Relaxed structures: R-3m Bi2Se3(0001) on F-43m InP(111)B

4 cells of Bi2Se3(0001) on 4 of InP(111)B, with [11-20] along [10-1]; the film is strained by +0.4% and +0.4% in the plane and −0.2% along its normal. The learned potential PET-MAD placed the film on the substrate, for up to three pairs of terminations. DFT then relaxed up to 6 Å on each side of the interface, with the rest of the substrate held and the rest of the film rigid, and the same atoms of each slab alone.

The strained slab of R-3m Bi2Se3(0001) alone (24 Bi and 36 Se atoms), relaxed in r2SCAN+rVV10:
60
Lattice="8.3241 0 0 -4.162 7.2089 0 0 0 40.32" pbc="T T F"
Se 0.026 2.409 7
Se 4.188 2.409 7
Se -2.055 6.013 7
Se 2.107 6.013 7
Bi 2.106 1.208 8.532
Bi 6.268 1.208 8.532
Bi 0.025 4.812 8.532
Bi 4.187 4.812 8.532
Se 0.028 0.005 10.465
Se 4.19 0.005 10.465
Se -2.053 3.609 10.465
Se 2.109 3.609 10.465
Bi 0.027 2.407 12.377
Bi 4.189 2.407 12.377
Bi -2.054 6.012 12.377
Bi 2.108 6.012 12.377
Se 2.108 1.206 13.929
Se 6.27 1.206 13.929
Se 0.027 4.81 13.929
Se 4.189 4.81 13.929
Se 0.027 0.004 16.677
Se 4.189 0.004 16.677
Se -2.054 3.609 16.677
Se 2.108 3.609 16.677
Bi 0.027 2.407 18.229
Bi 4.189 2.407 18.229
Bi -2.054 6.012 18.229
Bi 2.108 6.012 18.229
Se 2.108 1.206 20.161
Se 6.27 1.206 20.161
Se 0.027 4.81 20.161
Se 4.189 4.81 20.161
Bi 0.027 0.004 22.093
Bi 4.189 0.004 22.093
Bi -2.054 3.609 22.093
Bi 2.108 3.609 22.093
Se 0.027 2.407 23.645
Se 4.189 2.407 23.645
Se -2.054 6.012 23.645
Se 2.108 6.012 23.645
Se 2.108 1.206 26.393
Se 6.27 1.206 26.393
Se 0.027 4.81 26.393
Se 4.189 4.81 26.393
Bi 0.027 0.004 27.945
Bi 4.189 0.004 27.945
Bi -2.054 3.609 27.945
Bi 2.108 3.609 27.945
Se 0.032 2.411 29.858
Se 4.194 2.411 29.858
Se -2.049 6.015 29.858
Se 2.113 6.015 29.858
Bi 2.114 1.212 31.789
Bi 6.276 1.212 31.789
Bi 0.033 4.816 31.789
Bi 4.195 4.816 31.789
Se 0.035 0.011 33.32
Se 4.197 0.011 33.32
Se -2.046 3.615 33.32
Se 2.116 3.615 33.32
